Relaxed structures: I-42d AgAlS2(101) on P-4m2 InGaP2(100) [zincblende (110)]

2 cells of AgAlS2(101) on 3 of InGaP2(100), with [010] along [001]; the film is strained by +1.7% and +0.0% in the plane and −0.8% along its normal. The learned potential PET-MAD placed the film on the substrate, for up to three pairs of terminations. DFT then relaxed up to 6 Å on each side of the interface, with the rest of the substrate held and the rest of the film rigid, and the same atoms of each slab alone.

The interface (16 Ag, 16 Al, 18 Ga, 18 In, 36 P and 32 S atoms), relaxed in r2SCAN+rVV10:
136
Lattice="0 5.7092 0 -11.954 0 0 0 0 56" pbc="T T F"
P -7.974 1.449 6.627
P -3.989 1.449 6.627
P -0.005 1.449 6.627
Ga -9.965 2.497 7.321
Ga -5.981 2.497 7.321
Ga -1.996 2.497 7.321
In -11.952 0.016 8.764
In -7.968 0.016 8.764
In -3.983 0.016 8.764
P -9.962 4.179 8.939
P -5.977 4.179 8.939
P -1.992 4.179 8.939
P -11.952 1.523 10.848
P -7.968 1.523 10.848
P -3.983 1.523 10.848
Ga -9.959 2.837 10.912
Ga -5.975 2.837 10.912
Ga -1.99 2.837 10.912
In -7.969 0 12.871
In -3.985 0 12.871
In 0 0 12.871
P -9.962 4.161 12.871
P -5.977 4.161 12.871
P -1.992 4.161 12.871
P -7.969 1.548 14.863
P -3.985 1.548 14.863
P 0 1.548 14.863
Ga -9.962 2.855 14.863
Ga -5.977 2.855 14.863
Ga -1.992 2.855 14.863
In -7.969 0 16.855
In -3.985 0 16.855
In 0 0 16.855
P -9.962 4.161 16.855
P -5.977 4.161 16.855
P -1.992 4.161 16.855
P -7.969 1.548 18.848
P -3.985 1.548 18.848
P 0 1.548 18.848
Ga -9.962 2.855 18.848
Ga -5.977 2.855 18.848
Ga -1.992 2.855 18.848
In -7.969 0 20.84
In -3.985 0 20.84
In 0 0 20.84
P -9.962 4.161 20.84
P -5.977 4.161 20.84
P -1.992 4.161 20.84
P -7.969 1.548 22.832
P -3.985 1.548 22.832
P 0 1.548 22.832
Ga -9.962 2.855 22.832
Ga -5.977 2.855 22.832
Ga -1.992 2.855 22.832
P -5.986 4.147 24.837
P -9.927 4.161 24.813
P -2.024 4.202 24.751
In -11.923 5.674 24.785
In -7.952 0.041 24.881
In -4.037 0.032 24.867
Ga -2.029 2.803 26.625
P -11.95 1.606 26.726
Ga -9.943 2.923 26.846
P -4.003 1.519 26.937
P -7.971 1.603 26.896
Ga -5.987 2.923 26.893
In -0.085 5.508 28.405
P -1.936 3.881 28.649
P -10 4.223 28.824
In -3.864 5.445 28.803
In -8.018 0.065 28.908
P -6.005 4.221 28.87
Ag -1.727 2.189 30.36
S -8.665 1.685 30.831
Ag -10.832 3.203 30.882
Ag -6.704 3.163 30.908
S -2.876 0.125 31.215
Ag -4.922 1.102 32.274
S -0.624 2.898 32.607
S -6.778 5.253 32.557
Al -8.468 0.997 32.934
Al -2.364 4.373 32.88
S -10.389 5.673 33.432
S -4.187 3.099 33.483
Al -0.106 1.273 34.152
Al -6.124 3.981 34.255
S -7.851 2.533 34.534
S -1.848 5.632 34.66
Ag -3.858 1.334 35.324
Ag -9.77 4.11 35.337
S -11.586 2.414 36.028
S -5.609 5.269 36.028
Ag -7.466 1.199 36.659
Ag -1.489 4.054 36.659
S -3.47 2.663 37.485
S -9.447 5.518 37.485
Al -11.164 1.221 37.894
Al -5.187 4.076 37.894
S -1.054 0.062 38.504
S -7.031 2.917 38.504
Al -2.896 1.221 39.121
Al -8.873 4.076 39.121
S -10.585 2.658 39.532
S -4.608 5.512 39.532
Ag -6.577 1.21 40.352
Ag -0.6 4.064 40.352
S -2.45 2.414 40.98
S -8.427 5.269 40.98
Ag -10.283 1.199 41.611
Ag -4.306 4.054 41.611
S -6.287 2.663 42.437
S -0.31 5.518 42.437
Al -2.028 1.221 42.845
Al -8.005 4.076 42.845
S -3.872 0.062 43.455
S -9.849 2.917 43.455
Al -5.713 1.221 44.072
Al -11.69 4.076 44.072
S -1.449 2.658 44.483
S -7.426 5.512 44.483
Ag -9.391 1.203 45.35
Ag -3.414 4.057 45.35
S -5.259 2.396 45.935
S -11.236 5.25 45.935
Ag -0.966 1.352 46.624
Ag -6.943 4.206 46.624
S -8.961 2.768 47.319
S -2.984 5.622 47.319
Al -4.801 1.249 47.852
Al -10.778 4.103 47.852
Al -8.55 0.865 48.366
Al -2.573 3.719 48.366
S -6.531 0.025 48.603
S -0.554 2.879 48.603
S -4.184 2.711 49.39
S -10.161 5.566 49.39

The strained slab of I-42d AgAlS2(101) alone (16 Ag, 16 Al and 32 S atoms), relaxed in r2SCAN+rVV10:
64
Lattice="0 5.7092 0 -11.954 0 0 0 0 32" pbc="T T F"
S -8.947 2.105 6.724
S -2.97 4.96 6.725
Ag -1.571 1.09 7.143
Ag -7.548 3.944 7.143
Ag -4.305 0.959 7.969
Ag -10.282 3.814 7.968
S -0.624 2.793 8.477
S -6.601 5.648 8.477
Al -8.428 1.315 8.723
Al -2.451 4.17 8.722
S -10.236 0.108 9.435
S -4.259 2.963 9.435
Al -0.137 1.244 10.069
Al -6.114 4.098 10.069
S -7.811 2.666 10.465
S -1.834 5.52 10.465
Ag -3.789 1.245 11.269
Ag -9.766 4.099 11.269
S -11.598 2.427 11.92
S -5.621 5.282 11.92
Ag -7.478 1.212 12.55
Ag -1.501 4.066 12.55
S -3.482 2.676 13.377
S -9.459 5.53 13.377
Al -11.176 1.234 13.785
Al -5.199 4.088 13.785
S -1.067 0.075 14.395
S -7.043 2.93 14.395
Al -2.908 1.234 15.012
Al -8.885 4.088 15.012
S -10.598 2.67 15.423
S -4.62 5.525 15.423
Ag -6.589 1.222 16.243
Ag -0.612 4.077 16.243
S -2.462 2.427 16.871
S -8.439 5.282 16.871
Ag -10.295 1.212 17.502
Ag -4.318 4.066 17.502
S -6.299 2.676 18.328
S -0.322 5.53 18.328
Al -2.04 1.234 18.736
Al -8.017 4.088 18.736
S -3.884 0.075 19.347
S -9.861 2.93 19.347
Al -5.725 1.234 19.963
Al -11.702 4.088 19.963
S -1.461 2.67 20.375
S -7.438 5.525 20.375
Ag -9.403 1.215 21.241
Ag -3.426 4.07 21.241
S -5.271 2.409 21.827
S -11.248 5.263 21.827
Ag -0.978 1.365 22.515
Ag -6.955 4.219 22.515
S -8.973 2.78 23.21
S -2.997 5.635 23.21
Al -4.813 1.262 23.743
Al -10.79 4.116 23.743
Al -8.562 0.877 24.257
Al -2.585 3.732 24.257
S -6.543 0.037 24.494
S -0.566 2.892 24.494
S -4.196 2.724 25.282
S -10.173 5.579 25.282

The interface (16 Ag, 16 Al, 18 Ga, 18 In, 36 P and 32 S atoms), relaxed in r2SCAN+rVV10:
136
Lattice="0 5.7092 0 -11.954 0 0 0 0 56" pbc="T T F"
P -9.967 3.951 6.761
P -5.983 3.951 6.761
P -1.998 3.951 6.761
In -7.976 5.305 7.327
In -3.991 5.305 7.327
In -0.006 5.305 7.327
P -7.969 1.534 8.9
P -3.984 1.534 8.9
P 0.001 1.534 8.9
Ga -9.96 2.845 8.871
Ga -5.975 2.845 8.871
Ga -1.99 2.845 8.871
P -9.962 4.134 10.9
P -5.978 4.134 10.9
P -1.993 4.134 10.9
In -7.968 5.697 10.933
In -3.984 5.697 10.933
In 0.001 5.697 10.933
P -7.969 1.548 12.901
P -3.985 1.548 12.901
P 0 1.548 12.901
Ga -9.962 2.855 12.901
Ga -5.977 2.855 12.901
Ga -1.992 2.855 12.901
In -7.969 0 14.894
In -3.985 0 14.894
In 0 0 14.894
P -9.962 4.161 14.894
P -5.977 4.161 14.894
P -1.992 4.161 14.894
P -7.969 1.548 16.886
P -3.985 1.548 16.886
P 0 1.548 16.886
Ga -9.962 2.855 16.886
Ga -5.977 2.855 16.886
Ga -1.992 2.855 16.886
In -7.969 0 18.878
In -3.985 0 18.878
In 0 0 18.878
P -9.962 4.161 18.878
P -5.977 4.161 18.878
P -1.992 4.161 18.878
P -7.969 1.548 20.871
P -3.985 1.548 20.871
P 0 1.548 20.871
Ga -9.962 2.855 20.871
Ga -5.977 2.855 20.871
Ga -1.992 2.855 20.871
In -7.969 0 22.863
In -3.985 0 22.863
In 0 0 22.863
P -9.962 4.161 22.863
P -5.977 4.161 22.863
P -1.992 4.161 22.863
P -7.99 1.592 24.801
Ga -5.937 2.809 24.785
P -3.964 1.513 24.91
P -0.007 1.525 24.891
Ga -10.009 2.872 24.874
Ga -1.988 2.864 24.865
P -5.972 4.2 26.7
In -8.022 5.633 26.67
P -1.988 4.222 26.838
P -9.998 4.125 26.927
In -3.977 0.034 27.008
In -0.003 0.073 26.993
Ga -5.979 2.559 28.304
P -7.865 1.293 28.744
Ga -9.836 2.575 28.786
Ga -2.038 2.954 28.828
P -4.021 1.621 29.031
P -0.011 1.627 28.994
Ag -7.947 5.199 30.323
S -2.749 4.565 30.476
Ag -0.97 0.476 30.867
S -9.152 3.177 31.046
Ag -4.874 1.452 31.284
Ag -11.14 4.206 32.11
S -6.816 0.293 32.48
S -0.996 2.597 32.456
Al -8.584 1.731 32.731
Al -2.642 4.097 32.661
S -4.579 3.115 33.304
S -10.374 0.449 33.39
Al -6.319 4.394 34.005
Al -0.36 1.332 34.145
S -2.097 5.59 34.355
S -8.028 3.007 34.496
Ag -3.974 1.478 35.195
Ag -10.026 4.393 35.209
S -11.793 2.649 35.891
S -5.816 5.503 35.891
Ag -7.673 1.433 36.522
Ag -1.696 4.288 36.522
S -9.654 0.043 37.348
S -3.676 2.897 37.348
Al -11.371 1.455 37.756
Al -5.394 4.31 37.756
S -1.261 0.297 38.367
S -7.238 3.151 38.367
Al -3.103 1.455 38.983
Al -9.08 4.31 38.983
S -4.815 0.037 39.395
S -10.792 2.892 39.395
Ag -6.784 1.444 40.215
Ag -0.806 4.299 40.215
S -2.657 2.649 40.843
S -8.634 5.503 40.843
Ag -10.49 1.433 41.473
Ag -4.513 4.288 41.473
S -0.517 0.043 42.3
S -6.494 2.897 42.3
Al -2.235 1.455 42.708
Al -8.212 4.31 42.708
S -4.079 0.297 43.318
S -10.056 3.151 43.318
Al -5.92 1.455 43.935
Al -11.897 4.31 43.935
S -7.633 0.037 44.346
S -1.656 2.892 44.346
Ag -9.598 1.437 45.213
Ag -3.621 4.292 45.213
S -5.466 2.63 45.798
S -11.443 5.485 45.798
Ag -1.173 1.586 46.486
Ag -7.15 4.441 46.486
S -3.191 0.147 47.181
S -9.168 3.002 47.181
Al -5.008 1.483 47.715
Al -10.985 4.338 47.715
Al -8.757 1.099 48.229
Al -2.78 3.954 48.229
S -6.738 0.259 48.466
S -0.761 3.114 48.466
S -10.367 0.091 49.253
S -4.391 2.946 49.253

The interface (16 Ag, 16 Al, 18 Ga, 18 In, 36 P and 32 S atoms), relaxed in r2SCAN+rVV10:
136
Lattice="0 5.7092 0 -11.954 0 0 0 0 56" pbc="T T F"
P -7.974 1.449 6.666
P -3.989 1.449 6.666
P -0.005 1.449 6.666
Ga -9.965 2.497 7.36
Ga -5.981 2.497 7.36
Ga -1.996 2.497 7.36
In -11.952 0.016 8.803
In -7.968 0.016 8.803
In -3.983 0.016 8.803
P -9.962 4.179 8.977
P -5.977 4.179 8.977
P -1.992 4.179 8.977
P -11.952 1.523 10.886
P -7.968 1.523 10.886
P -3.983 1.523 10.886
Ga -9.959 2.837 10.951
Ga -5.975 2.837 10.951
Ga -1.99 2.837 10.951
In -7.969 0 12.909
In -3.985 0 12.909
In 0 0 12.909
P -9.962 4.161 12.909
P -5.977 4.161 12.909
P -1.992 4.161 12.909
P -7.969 1.548 14.902
P -3.985 1.548 14.902
P 0 1.548 14.902
Ga -9.962 2.855 14.902
Ga -5.977 2.855 14.902
Ga -1.992 2.855 14.902
In -7.969 0 16.894
In -3.985 0 16.894
In 0 0 16.894
P -9.962 4.161 16.894
P -5.977 4.161 16.894
P -1.992 4.161 16.894
P -7.969 1.548 18.886
P -3.985 1.548 18.886
P 0 1.548 18.886
Ga -9.962 2.855 18.886
Ga -5.977 2.855 18.886
Ga -1.992 2.855 18.886
In -7.969 0 20.879
In -3.985 0 20.879
In 0 0 20.879
P -9.962 4.161 20.879
P -5.977 4.161 20.879
P -1.992 4.161 20.879
P -7.969 1.548 22.871
P -3.985 1.548 22.871
P 0 1.548 22.871
Ga -9.962 2.855 22.871
Ga -5.977 2.855 22.871
Ga -1.992 2.855 22.871
P -5.972 4.195 24.777
In -0.01 0.025 24.911
P -9.982 4.15 24.903
P -1.98 4.149 24.889
In -7.984 5.707 24.852
In -3.965 5.707 24.858
P -7.906 1.603 26.805
Ga -5.878 2.947 26.761
P -3.99 1.498 26.86
Ga -9.94 2.781 26.873
Ga -2.069 2.846 26.889
P -0.038 1.578 26.973
In -7.803 5.497 28.5
P -5.927 3.944 28.822
P -2.194 4.33 28.827
In -11.936 5.575 28.81
P -9.919 4.101 28.87
In -4.326 0.172 29.042
S -2.029 3.155 30.656
S -8.142 0.599 30.912
Al -4.001 1.781 31.106
Al -9.666 4.674 31.169
S -11.644 0.157 31.488
S -5.553 3.105 32.023
Al -1.494 4.742 32.312
Al -7.402 1.995 32.498
S -3.059 0.551 32.806
S -9.223 3.316 32.884
Ag -11.203 1.794 33.428
Ag -5.038 4.963 33.669
S -0.982 3.582 34.176
S -7.04 0.682 34.297
Ag -2.855 1.992 34.933
Ag -8.911 4.816 34.93
S -10.884 0.518 35.649
S -4.855 3.338 35.696
Al -6.56 1.905 36.102
Al -0.583 4.759 36.102
S -2.427 0.208 36.712
S -8.404 3.063 36.712
Al -10.245 1.904 37.329
Al -4.268 4.759 37.329
S -5.981 0.468 37.74
S -0.004 3.323 37.74
Ag -1.972 1.916 38.56
Ag -7.949 4.771 38.56
S -9.799 0.711 39.188
S -3.822 3.566 39.188
Ag -5.678 1.927 39.819
Ag -11.655 4.781 39.819
S -1.682 0.463 40.645
S -7.659 3.317 40.645
Al -9.377 1.905 41.053
Al -3.4 4.759 41.053
S -5.244 0.208 41.663
S -11.221 3.063 41.663
Al -1.108 1.904 42.28
Al -7.085 4.759 42.28
S -8.798 0.468 42.691
S -2.821 3.323 42.691
Ag -4.789 1.916 43.512
Ag -10.766 4.771 43.512
S -0.662 0.711 44.14
S -6.639 3.566 44.14
Ag -8.461 1.889 44.792
Ag -2.484 4.744 44.792
S -4.441 0.467 45.59
S -10.418 3.322 45.59
Al -0.169 1.895 45.992
Al -6.146 4.75 45.992
S -8 0.18 46.633
S -2.023 3.035 46.633
Al -3.828 1.817 47.342
Al -9.805 4.672 47.342
S -11.639 0.334 47.576
S -5.662 3.188 47.576
Ag -7.973 2.209 48.084
Ag -1.996 5.064 48.084
Ag -10.721 2.078 48.876
Ag -4.744 4.933 48.876
S -3.329 1.034 49.348
S -9.306 3.889 49.348

The strained slab of I-42d AgAlS2(101) alone (16 Ag, 16 Al and 32 S atoms), relaxed in r2SCAN+rVV10:
64
Lattice="0 5.7092 0 -11.954 0 0 0 0 32" pbc="T T F"
S -8.072 0.409 6.71
S -2.094 3.264 6.709
S -11.702 0.233 7.505
S -5.724 3.088 7.505
Al -3.705 2.235 7.708
Al -9.683 5.089 7.708
Al -7.457 1.864 8.26
Al -1.48 4.718 8.26
S -3.295 0.351 8.783
S -9.272 3.205 8.783
Ag -11.311 1.776 9.471
Ag -5.334 4.631 9.471
S -7.008 0.726 10.177
S -1.031 3.58 10.177
Ag -2.87 1.905 10.759
Ag -8.847 4.759 10.759
S -10.818 0.461 11.621
S -4.841 3.316 11.621
Al -6.552 1.901 12.039
Al -0.575 4.756 12.039
S -2.419 0.205 12.649
S -8.396 3.06 12.649
Al -10.237 1.901 13.266
Al -4.26 4.756 13.266
S -5.973 0.465 13.677
S -11.95 3.32 13.677
Ag -1.964 1.913 14.497
Ag -7.941 4.767 14.497
S -9.791 0.708 15.125
S -3.814 3.562 15.125
Ag -5.671 1.923 15.756
Ag -11.648 4.778 15.756
S -1.675 0.459 16.582
S -7.652 3.314 16.582
Al -9.37 1.901 16.99
Al -3.393 4.756 16.99
S -5.237 0.205 17.6
S -11.214 3.06 17.6
Al -1.101 1.901 18.217
Al -7.078 4.756 18.217
S -8.791 0.465 18.628
S -2.814 3.32 18.628
Ag -4.782 1.913 19.448
Ag -10.759 4.767 19.448
S -0.655 0.708 20.077
S -6.632 3.562 20.077
Ag -8.453 1.886 20.729
Ag -2.476 4.741 20.729
S -4.433 0.464 21.527
S -10.41 3.318 21.527
Al -0.161 1.892 21.929
Al -6.138 4.746 21.929
S -7.993 0.177 22.57
S -2.016 3.031 22.57
Al -3.82 1.814 23.279
Al -9.797 4.669 23.279
S -11.631 0.331 23.513
S -5.654 3.185 23.513
Ag -7.965 2.206 24.021
Ag -1.988 5.061 24.021
Ag -10.714 2.075 24.813
Ag -4.737 4.929 24.813
S -3.322 1.031 25.285
S -9.299 3.886 25.285
